Relaxed point defects in W2Pt3Ni (Pmmm)

Each is one defect in a periodic cell, named by the atoms that it adds and removes. Nearby atoms may have rearranged, and its site needn't be the most stable one. Unless it was free, the lattice is the bulk crystal's, which may come from another functional.

One Ni vacancy (Ni15Pt48W32), relaxed in r2SCAN:
95
Lattice="5.5033 -8.1905 0 0 -16.381 0 0 -32.762 -15.4156" pbc="T T T"
Pt 2.748 -51.798 -15.408
W 2.742 -49.137 -15.392
Pt 0.013 -46.51 -15.371
Pt 2.739 -46.51 -15.371
Pt 0.004 -35.417 -15.408
W 0.009 -32.756 -15.392
Ni 4.129 -50.406 -13.555
Ni 4.137 -47.872 -13.552
W 4.121 -45.053 -13.567
W 1.376 -45 -13.569
Ni 1.376 -42.242 -13.556
Ni 4.126 -42.215 -13.555
Ni 1.376 -39.684 -13.557
Ni 4.118 -39.681 -13.552
W 1.376 -36.87 -13.567
W 4.134 -36.862 -13.567
Ni 1.376 -34.009 -13.554
W 0.012 -32.755 -11.751
W 2.74 -32.755 -11.751
Pt 0.012 -30.075 -11.767
Pt 2.74 -30.075 -11.767
Pt 5.501 -46.437 -11.718
Pt 2.753 -43.662 -11.715
W 0.019 -40.952 -11.726
W 2.733 -40.952 -11.726
Pt 2.754 -38.247 -11.718
Pt 0.003 -35.473 -11.73
Pt 2.749 -35.473 -11.73
Pt 5.502 -35.471 -11.715
Pt 4.138 -42.282 -9.723
Pt 4.13 -39.605 -9.707
W 1.376 -36.855 -9.704
W 4.128 -36.859 -9.714
Pt 1.376 -34.095 -9.712
Pt 4.117 -34.092 -9.723
Pt 1.376 -31.414 -9.72
Pt 4.124 -31.415 -9.707
W 1.376 -28.669 -9.712
W 4.127 -28.668 -9.714
Pt 1.376 -25.91 -9.698
Pt 1.376 -23.228 -9.695
Pt 2.753 -35.516 -7.716
Pt 5.501 -35.515 -7.715
W 0.001 -32.759 -7.713
W 2.751 -32.759 -7.713
W 5.5 -32.762 -7.708
Pt 0.002 -30.003 -7.711
Pt 2.749 -30.003 -7.711
Pt 5.501 -30.003 -7.706
Pt 2.754 -27.324 -7.715
Pt 5.502 -27.325 -7.716
W 2.754 -24.572 -7.708
Pt 2.754 -21.812 -7.706
Pt 4.126 -34.103 -5.712
Pt 4.125 -31.421 -5.714
W 1.376 -28.665 -5.711
W 4.127 -28.664 -5.712
Pt 1.376 -25.913 -5.711
Pt 4.129 -25.913 -5.712
Pt 1.376 -23.232 -5.713
Pt 4.129 -23.23 -5.714
W 1.376 -20.473 -5.713
W 4.128 -20.473 -5.712
Pt 1.376 -17.724 -5.713
Pt 1.376 -15.039 -5.715
Pt 5.502 -30.052 -3.695
Pt 2.753 -27.28 -3.683
Pt 5.501 -27.28 -3.686
W 2.755 -24.571 -3.686
Pt 2.753 -21.862 -3.695
Pt 2.754 -19.09 -3.686
Pt 5.502 -19.089 -3.683
W 0.002 -16.379 -3.684
W 2.749 -16.379 -3.684
W 5.5 -16.381 -3.686
Pt 0.001 -13.671 -3.692
Pt 2.75 -13.671 -3.692
Ni 4.133 -23.297 -1.856
Ni 4.122 -15.107 -1.856
Ni 1.376 -9.458 -1.867
Ni 1.376 -6.917 -1.867
Ni 4.148 -25.83 -1.843
W 1.376 -20.477 -1.849
W 4.13 -20.488 -1.838
Ni 1.376 -17.642 -1.849
Ni 4.106 -17.639 -1.843
Ni 1.376 -15.101 -1.844
W 1.376 -12.296 -1.838
W 4.125 -12.298 -1.838
Pt 5.5 -19.03 -0.006
Pt 5.5 -13.734 -0.002
Pt 2.755 -10.839 -0.006
W 0.013 -8.191 -0.006
W 2.739 -8.191 -0.006
Pt 2.754 -5.543 -0.002
